Relaxed crystal structures

CsGaSe2 (C2/c), relaxed in PBE:
{"group": "C2/c", "cell": {"a": 8.011, "b": 12.755, "c": 6.27, "beta": 113.31}, "sites": [["Cs", "4e", 0, 0.3602, 0.25], ["Ga", "4e", 0, 0.9965, 0.25], ["Se", "8f", 0.1817, 0.1036, 0.098]]}

BaGa2Se4 (Cccm), relaxed in PBE:
{"group": "Cccm", "cell": {"a": 6.361, "b": 11.482, "c": 11.55}, "sites": [["Ba", "4a", 0, 0, 0.25], ["Ga", "8l", -0.0011, 0.259, 0], ["Se", "8l", 0.2357, 0.0881, 0], ["Se", "8k", 0.25, 0.25, 0.3382]]}

SrGa2Se4 (Cccm), relaxed in PBE:
{"group": "Cccm", "cell": {"a": 6.345, "b": 11.064, "c": 11.125}, "sites": [["Sr", "4a", 0, 0, 0.25], ["Ga", "8l", -0.0013, 0.262, 0], ["Se", "8l", 0.2309, 0.0821, 0], ["Se", "8k", 0.25, 0.25, 0.3318]]}

LiGaSe2 (Pna21), relaxed in PBE:
{"group": "Pna2_1", "cell": {"a": 6.959, "b": 8.339, "c": 6.655}, "sites": [["Li", "4a", 0.0887, 0.6219, 0], ["Ga", "4a", 0.0732, 0.126, 0.0027], ["Se", "4a", 0.0671, 0.1196, 0.371], ["Se", "4a", 0.093, 0.6333, 0.3858]]}

NaGaSe2 (Pna21), relaxed in PBE:
{"group": "Pna2_1", "cell": {"a": 7.002, "b": 9.419, "c": 6.818}, "sites": [["Na", "4a", 0.078, 0.6167, 0], ["Ga", "4a", 0.0617, 0.1265, 0.021], ["Se", "4a", 0.029, 0.1004, 0.3766], ["Se", "4a", 0.1024, 0.6562, 0.4246]]}

NaGaSe2 (I-42d), relaxed in PBE:
{"group": "I-42d", "cell": {"a": 6.655, "c": 9.971}, "sites": [["Na", "4a", 0, 0, 0], ["Ga", "4b", 0, 0, 0.5], ["Se", "8d", 0.3078, 0.25, 0.125]]}

KGaSe2 (I-42d), relaxed in PBE:
{"group": "I-42d", "cell": {"a": 7.323, "c": 9.025}, "sites": [["K", "4a", 0, 0, 0], ["Ga", "4b", 0, 0, 0.5], ["Se", "8d", 0.3405, 0.25, 0.125]]}

Cs2Ga2Se5 (C2/c), relaxed in PBE:
{"group": "C2/c", "cell": {"a": 16.02, "b": 7.627, "c": 13.333, "beta": 127.01}, "sites": [["Cs", "8f", 0.3126, 0.0172, 0.4486], ["Ga", "8f", 0.0143, 0.9791, 0.1251], ["Se", "4e", 0, 0.1901, 0.25], ["Se", "8f", 0.0641, 0.6932, 0.231], ["Se", "8f", 0.1463, 0.0321, 0.0911]]}

BaGa2Se4 (I422), relaxed in PBE:
{"group": "I422", "cell": {"a": 8.138, "c": 6.326}, "sites": [["Ba", "2a", 0, 0, 0], ["Ga", "4c", 0, 0.5, 0], ["Se", "8j", 0.1626, 0.6626, 0.25]]}

Li2LaGaSe4 (I-42m), relaxed in PBE:
{"group": "I-42m", "cell": {"a": 6.958, "c": 7.68}, "sites": [["Ga", "2a", 0, 0, 0], ["La", "2b", 0, 0, 0.5], ["Li", "4d", 0, 0.5, 0.25], ["Se", "8i", 0.204, 0.204, 0.1775]]}
